Relaxed structures: I4/mmm In(101) on R-3 La4Ti3O12(0001)

3 cells of In(101) on 1 of La4Ti3O12(0001), with [13-1] along [1-210]; the film is strained by −3.1% and −3.7% in the plane and +5.5% along its normal. The learned potential PET-MAD placed the film on the substrate, for up to three pairs of terminations. DFT then relaxed up to 6 Å on each side of the interface, with the rest of the substrate held and the rest of the film rigid, and the same atoms of each slab alone.

The interface (In15La12O36Ti9), relaxed in r2SCAN+rVV10:
72
Lattice="5.5496 0 0 -2.7748 4.8061 0 0 0 51.2" pbc="T T F"
O 3.93 0.423 6.54
O 1.173 1.196 6.541
La 0 3.211 6.51
O 3.224 3.193 6.54
Ti 2.774 1.603 7.32
La 5.548 0.001 8.448
O -1.185 2.112 8.66
O 1.534 2.727 8.653
O -0.358 4.768 8.651
Ti 0 3.204 9.791
O 0.339 1.615 10.845
O -1.54 3.713 10.848
O 1.22 4.294 10.837
La 2.775 1.602 10.944
Ti 0 0 12.128
O 1.602 0.502 12.943
O 4.314 1.136 12.943
O 2.409 3.168 12.943
La 0 3.204 13.245
La 2.775 1.602 14.944
O 0.366 1.638 15.246
O -1.539 3.67 15.246
O 1.173 4.304 15.246
Ti 0 0 16.061
La 0 3.204 17.245
O 1.549 0.525 17.362
O 4.321 1.079 17.362
O 2.454 3.202 17.362
Ti 2.775 1.602 18.442
O 3.095 0.002 19.521
O 1.229 2.125 19.521
O 4.001 2.679 19.521
La 0 0 19.638
Ti 0 3.204 20.822
O -0.366 1.566 21.637
O 1.602 3.706 21.637
O -1.235 4.34 21.637
La 2.775 1.602 21.939
La 0 0 23.638
O 3.141 0.036 23.94
O 1.236 2.068 23.94
O 3.948 2.702 23.94
Ti 0 3.204 24.755
La 2.775 1.602 25.943
O -0.322 1.6 26.049
O 1.555 3.727 26.047
O -1.224 4.286 26.055
Ti 5.548 0.001 27.111
O 4.009 0.507 28.216
O 1.201 1.081 28.226
O 3.1 3.226 28.225
La -0.002 3.207 28.369
Ti 2.774 1.605 29.543
O -1.178 2.061 30.337
O -0.397 4.799 30.345
O 1.581 2.754 30.355
La 0.002 0.005 30.452
In 0.045 3.197 32.506
In 2.814 1.574 33.588
In -2.748 4.788 33.818
In -0.921 1.623 36.339
In 1.833 3.175 36.325
In -0.886 4.778 36.338
In 3.772 0.072 39.125
In 0.997 1.675 39.125
In -1.778 3.277 39.125
In 0.084 0.048 41.935
In 2.859 1.65 41.935
In 0.084 3.252 41.935
In 1.947 0.04 44.732
In -0.828 1.643 44.732
In 1.947 3.245 44.732

The strained slab of I4/mmm In(101) alone (In15), relaxed in r2SCAN+rVV10:
15
Lattice="5.5496 0 0 -2.7748 4.8061 0 0 0 25.6" pbc="T T F"
In 0.113 0.141 7.196
In 2.89 1.744 7.2
In 0.115 3.347 7.196
In 1.958 0.113 9.998
In -0.814 1.716 10.003
In 1.96 3.317 10.007
In 3.805 0.115 12.797
In 1.03 1.717 12.797
In -1.745 3.319 12.797
In 0.117 0.09 15.607
In 2.892 1.692 15.607
In 0.117 3.294 15.607
In 1.98 0.083 18.404
In -0.795 1.685 18.404
In 1.979 3.287 18.404
